Relaxed structures: P63/mmc Sr(0001) on F-43m CdSe(110)

10 cells of Sr(0001) on 6 of CdSe(110), with [1-100] along [1-1-2]; the film is strained by +1.1% and −1.0% in the plane and +0.0% along its normal. The learned potential PET-MAD placed the film on the substrate, for up to three pairs of terminations. DFT then relaxed up to 6 Å on each side of the interface, with the rest of the substrate held and the rest of the film rigid, and the same atoms of each slab alone.

The interface (Cd66Se66Sr40), relaxed in r2SCAN+rVV10:
172
Lattice="4.3211 6.1109 0 -17.2843 12.2218 0 0 0 48" pbc="T T F"
Se -2.155 1.693 6.723
Se -10.797 7.804 6.723
Se -6.476 7.804 6.723
Se -2.155 7.804 6.723
Se -15.118 13.915 6.723
Se -10.797 13.915 6.723
Cd 0.005 0.479 7.455
Cd -8.637 6.59 7.455
Cd -4.316 6.59 7.455
Cd 0.005 6.59 7.455
Cd -12.958 12.701 7.455
Cd -8.637 12.701 7.455
Cd -2.156 3.071 8.948
Cd 2.165 3.071 8.948
Cd -10.798 9.182 8.948
Cd -6.477 9.182 8.948
Cd -2.156 9.182 8.948
Cd -10.798 15.293 8.948
Se -4.318 4.598 9.118
Se 0.003 4.598 9.118
Se -12.96 10.708 9.118
Se -8.639 10.708 9.118
Se -4.318 10.708 9.118
Se -12.96 16.819 9.118
Se -2.156 1.574 11.185
Se -10.798 7.685 11.185
Se -6.477 7.685 11.185
Se -2.156 7.685 11.185
Se -15.119 13.796 11.185
Se -10.798 13.796 11.185
Cd 0.005 0.041 11.274
Cd -8.637 6.152 11.274
Cd -4.316 6.152 11.274
Cd 0.005 6.152 11.274
Cd -12.958 12.262 11.274
Cd -8.637 12.262 11.274
Cd -2.16 3.055 13.38
Cd 2.16 3.055 13.38
Se -4.321 4.583 13.38
Se 0 4.583 13.38
Cd -10.803 9.166 13.38
Cd -6.482 9.166 13.38
Cd -2.161 9.166 13.38
Se -12.963 10.694 13.38
Se -8.642 10.694 13.38
Se -4.321 10.694 13.38
Cd -10.803 15.277 13.38
Se -12.963 16.805 13.38
Cd 0 0 15.54
Se -2.161 1.528 15.54
Cd -8.642 6.111 15.54
Cd -4.321 6.111 15.54
Cd 0 6.111 15.54
Se -10.803 7.639 15.54
Se -6.482 7.639 15.54
Se -2.16 7.639 15.54
Cd -12.963 12.222 15.54
Cd -8.642 12.222 15.54
Se -15.124 13.749 15.54
Se -10.803 13.749 15.54
Cd -2.16 3.055 17.701
Cd 2.16 3.055 17.701
Se -4.321 4.583 17.701
Se 0 4.583 17.701
Cd -10.803 9.166 17.701
Cd -6.482 9.166 17.701
Cd -2.161 9.166 17.701
Se -12.963 10.694 17.701
Se -8.642 10.694 17.701
Se -4.321 10.694 17.701
Cd -10.803 15.277 17.701
Se -12.963 16.805 17.701
Cd 0 0 19.862
Se -2.16 1.528 19.862
Cd -8.642 6.111 19.862
Cd -4.321 6.111 19.862
Cd 0 6.111 19.862
Se -10.803 7.639 19.862
Se -6.482 7.639 19.862
Se -2.16 7.639 19.862
Cd -12.963 12.222 19.862
Cd -8.642 12.222 19.862
Se -15.124 13.749 19.862
Se -10.803 13.749 19.862
Cd -2.16 3.055 22.022
Cd 2.16 3.055 22.022
Se -4.321 4.583 22.022
Se 0 4.583 22.022
Cd -10.803 9.166 22.022
Cd -6.482 9.166 22.022
Cd -2.161 9.166 22.022
Se -12.963 10.694 22.022
Se -8.642 10.694 22.022
Se -4.321 10.694 22.022
Cd -10.803 15.277 22.022
Se -12.963 16.805 22.022
Cd -0.079 6.179 24.136
Se -6.423 7.496 24.105
Se 2.193 7.537 24.098
Cd -13.066 12.294 24.103
Cd -8.647 12.259 24.144
Cd -4.199 6.044 24.221
Se -10.815 7.654 24.177
Cd -17.16 12.216 24.163
Cd -4.359 12.217 24.171
Se -10.836 13.71 24.174
Se -2.197 7.773 24.345
Se -15.14 13.914 24.251
Cd -1.887 2.865 26.232
Cd -6.474 9.066 26.166
Se -8.616 10.644 26.212
Se -13.05 10.678 26.237
Se -0.007 4.688 26.303
Cd -10.817 9.228 26.282
Se -4.168 4.455 26.393
Cd -2.294 9.499 26.447
Se -4.524 10.863 26.404
Cd -10.853 15.085 26.415
Se -12.793 16.891 26.363
Cd 2.238 3.37 26.695
Cd -14.677 12.873 27.172
Se -1.547 1.529 28.605
Se -6.71 7.765 28.594
Cd -4.017 6.411 28.656
Cd -0.821 5.412 28.791
Se -11.048 8.466 28.832
Cd -7.797 10.57 28.762
Cd -5.081 12.152 28.876
Se -10.699 14.055 28.871
Cd -16.646 11.776 29.005
Sr -3.849 3.226 29.224
Se -2.533 8.994 29.211
Sr -13.206 10.574 29.26
Se 2.378 3.539 29.478
Sr -6.521 5.583 30.714
Sr -5.314 9.497 30.737
Sr -8.582 12.958 30.703
Sr 0.195 2.401 30.961
Sr 1.802 5.942 31.002
Sr -12.524 15.026 30.968
Sr -9.16 8.577 31.068
Sr -2.29 6.806 31.367
Sr -15.125 11.199 34.104
Sr -4.75 3.551 34.212
Sr -8.284 6.068 34.525
Sr -11.203 12.861 34.487
Sr -11.748 8.635 34.557
Sr -7.777 10.42 34.573
Sr -0.805 5.353 34.724
Sr -4.456 7.878 34.656
Sr -14.661 15.346 34.666
Sr -1.332 1.21 34.76
Sr -2.333 3.457 38.132
Sr 1.556 5.29 38.132
Sr -5.79 5.901 38.132
Sr -1.901 7.735 38.132
Sr -9.246 8.346 38.132
Sr -5.357 10.179 38.132
Sr -12.703 10.79 38.132
Sr -8.814 12.623 38.132
Sr -16.16 13.235 38.132
Sr -12.271 15.068 38.132
Sr -1.358 1.175 41.578
Sr -4.815 3.62 41.578
Sr -0.926 5.453 41.578
Sr -8.272 6.064 41.578
Sr -4.383 7.897 41.578
Sr -11.729 8.508 41.578
Sr -7.84 10.342 41.578
Sr -15.186 10.953 41.578
Sr -11.297 12.786 41.578
Sr -14.754 15.23 41.578

The strained slab of P63/mmc Sr(0001) alone (Sr40), relaxed in r2SCAN+rVV10:
40
Lattice="4.3211 6.1109 0 -17.2843 12.2218 0 0 0 24" pbc="T T F"
Sr -2.571 3.215 6.796
Sr 1.318 5.048 6.796
Sr -6.028 5.659 6.796
Sr -2.139 7.493 6.796
Sr -9.485 8.104 6.796
Sr -5.596 9.937 6.796
Sr -12.941 10.548 6.796
Sr -9.052 12.381 6.796
Sr -16.398 12.992 6.796
Sr -12.509 14.826 6.796
Sr -1.159 5.206 10.24
Sr 2.73 7.039 10.24
Sr -4.616 7.65 10.24
Sr -0.727 9.484 10.24
Sr -8.073 10.095 10.24
Sr -4.184 11.928 10.24
Sr -11.53 12.539 10.24
Sr -7.641 14.372 10.24
Sr -14.986 14.984 10.24
Sr -11.098 16.817 10.24
Sr -2.537 3.26 13.758
Sr 1.352 5.093 13.758
Sr -5.994 5.704 13.758
Sr -2.105 7.538 13.758
Sr -9.45 8.149 13.758
Sr -5.562 9.982 13.758
Sr -12.907 10.593 13.758
Sr -9.018 12.426 13.758
Sr -16.364 13.037 13.758
Sr -12.475 14.871 13.758
Sr -1.13 5.256 17.204
Sr 2.759 7.089 17.204
Sr -4.587 7.7 17.204
Sr -0.698 9.534 17.204
Sr -8.044 10.145 17.204
Sr -4.155 11.978 17.204
Sr -11.501 12.589 17.204
Sr -7.612 14.422 17.204
Sr -14.958 15.033 17.204
Sr -11.069 16.867 17.204
